Y2SSe2 (Cmcm)

The starting structure is a guess, made by putting other elements into another crystal's structure, and relaxing or resizing it with learned potentials.

Method
Structure relaxed by PBEsol in the program VASP. Also run on that structure: the hybrid HSE06 (VASP). Relaxed separately: the machine-learned potential PET-OMAD-S and r2SCAN (VASP).

Computing times, on virtual CPUs of a shared Intel Xeon server
Method | k-points | One run
PBEsol (VASP) | 7×7×3 | 3.1 min on 2 CPUs
r2SCAN (VASP) | 7×7×3 | 1.8 min on 12 CPUs
r2SCAN0 (VASP) | 4×4×2 | 17 min on 16 CPUs
HSE06 (VASP) | 4×4×2 | 20 min on 16 CPUs
PET-OMAD-S | n/a | under 1 s on 1 CPU
One run is the wall time to compute the 10-atom cell from scratch, at fixed geometry with those k-points, plus any analysis of its bands, orbitals and charges, which differs between methods.

The formation energy's elemental references include the S8 molecule.

Structure
Orthorhombic, Cmcm (No. 63), with a = 3.923 Å, b = 12.914 Å, c = 9.398 Å
S 4c (0, 0.0954, 1/4)
Se 8f (0, 0.3507, 0.066)
Y 4a (0, 0, 0), 4c (0, 0.7380, 1/4)

Properties
Property | PBEsol | HSE06 | PET-OMAD-S | r2SCAN
Band gap (eV) | 0.39 | 1.22 | n/a | 0.92
Formation energy (eV/atom) | −1.996 | n/a | −2.003 | −2.275
Volume per atom (Å³) | 23.81 | n/a | 23.80 | 24.72
Bulk modulus (GPa) | 76 | n/a | 73 | 75
Harmonic-mean electron mass (m_e) | 0.573 | n/a | n/a | 0.571
Harmonic-mean hole mass (m_e) | 0.47 | n/a | n/a | 0.52
Shear modulus (GPa) | 36 | n/a | 34 | 35
Debye temperature from elasticity (K) | 305 | n/a | 299 | 303
Highest TO phonon at Γ (cm⁻¹) | 321 | n/a | 321 | 322

In PBEsol the gap is indirect; the valence edge is mainly Se p; the conduction edge is mainly Y d. r2SCAN0 typically makes a semiconductor's gap 0.7 eV too wide. The hybrid r2SCAN0 in the program VASP disagrees on the band gap, giving 2.12 eV.

Stability
At 0 K, PBEsol finds no imaginary vibration at the zone centre.